Relaxed structures: Li2MgZnN2

In Li2MgZnN2, every Zn atom was replaced by Be, Co, Cd or Hg. Each began in the structure of Li2MgZnN2, and the atoms and the lattice relaxed within its symmetry.

Li2MgZnN2 (R3m), relaxed in PBEsol (our DFT code):
{"group": "R3m", "cell": {"a": 3.474, "c": 16.977}, "sites": [["Li", "3a", 0, 0, 0.5092], ["Li", "3a", 0, 0, 0.9999], ["Mg", "3a", 0, 0, 0.7563], ["N", "3a", 0, 0, 0.1305], ["N", "3a", 0, 0, 0.6302], ["Zn", "3a", 0, 0, 0.2536]]}

Li2MgBeN2 (R3m), unstable to distortion according to a learned potential, relaxed in r2SCAN (VASP):
{"group": "R3m", "cell": {"a": 3.318, "c": 16.272}, "sites": [["Be", "3a", 0, 0, 0.7515], ["Li", "3a", 0, 0, 0.0074], ["Li", "3a", 0, 0, 0.488], ["Mg", "3a", 0, 0, 0.2421], ["N", "3a", 0, 0, 0.3733], ["N", "3a", 0, 0, 0.858]]}

Li2MgCdN2 (R3m), relaxed in PBEsol (our DFT code):
{"group": "R3m", "cell": {"a": 3.603, "c": 18.035}, "sites": [["Cd", "3a", 0, 0, 0.7463], ["Li", "3a", 0, 0, 0.4975], ["Li", "3a", 0, 0, 0.9949], ["Mg", "3a", 0, 0, 0.245], ["N", "3a", 0, 0, 0.3614], ["N", "3a", 0, 0, 0.8752]]}

Li2MgHgN2 (R3m), relaxed in PBEsol (our DFT code):
{"group": "R3m", "cell": {"a": 3.597, "c": 18.677}, "sites": [["Hg", "3a", 0, 0, 0.7494], ["Li", "3a", 0, 0, 0.4986], ["Li", "3a", 0, 0, 0.9974], ["Mg", "3a", 0, 0, 0.244], ["N", "3a", 0, 0, 0.3555], ["N", "3a", 0, 0, 0.8754]]}

Li2MgCdN2 (R3m), held on the lattice of Li2MgZnN2, relaxed in PBEsol (our DFT code):
{"group": "R3m", "cell": {"a": 3.474, "c": 16.977}, "sites": [["Cd", "3a", 0, 0, 0.2534], ["Li", "3a", 0, 0, 0.0056], ["Li", "3a", 0, 0, 0.5032], ["Mg", "3a", 0, 0, 0.7559], ["N", "3a", 0, 0, 0.1236], ["N", "3a", 0, 0, 0.638]]}
